Relaxed crystal structures

Th2PoTe (Fm-3m), relaxed in r2SCAN:
{"group": "Fm-3m", "cell": {"a": 7.815}, "sites": [["Th", "8c", 0.25, 0.25, 0.25], ["Te", "4a", 0, 0, 0], ["Po", "4b", 0.5, 0.5, 0.5]]}

Ac2OsTe (Fm-3m), relaxed in r2SCAN:
{"group": "Fm-3m", "cell": {"a": 7.793}, "sites": [["Ac", "8c", 0.25, 0.25, 0.25], ["Te", "4a", 0, 0, 0], ["Os", "4b", 0.5, 0.5, 0.5]]}

Ac2OsTe (R-3m), relaxed in r2SCAN:
{"group": "R-3m", "cell": {"a": 4.486, "c": 23.106}, "sites": [["Os", "3a", 0, 0, 0], ["Te", "3b", 0, 0, 0.5], ["Ac", "6c", 0, 0, 0.2648]]}

Th2PoTe (P4/mmm), relaxed in r2SCAN:
{"group": "P4/mmm", "cell": {"a": 3.906, "c": 7.824}, "sites": [["Th", "2h", 0.5, 0.5, 0.2441], ["Te", "1a", 0, 0, 0], ["Po", "1b", 0, 0, 0.5]]}
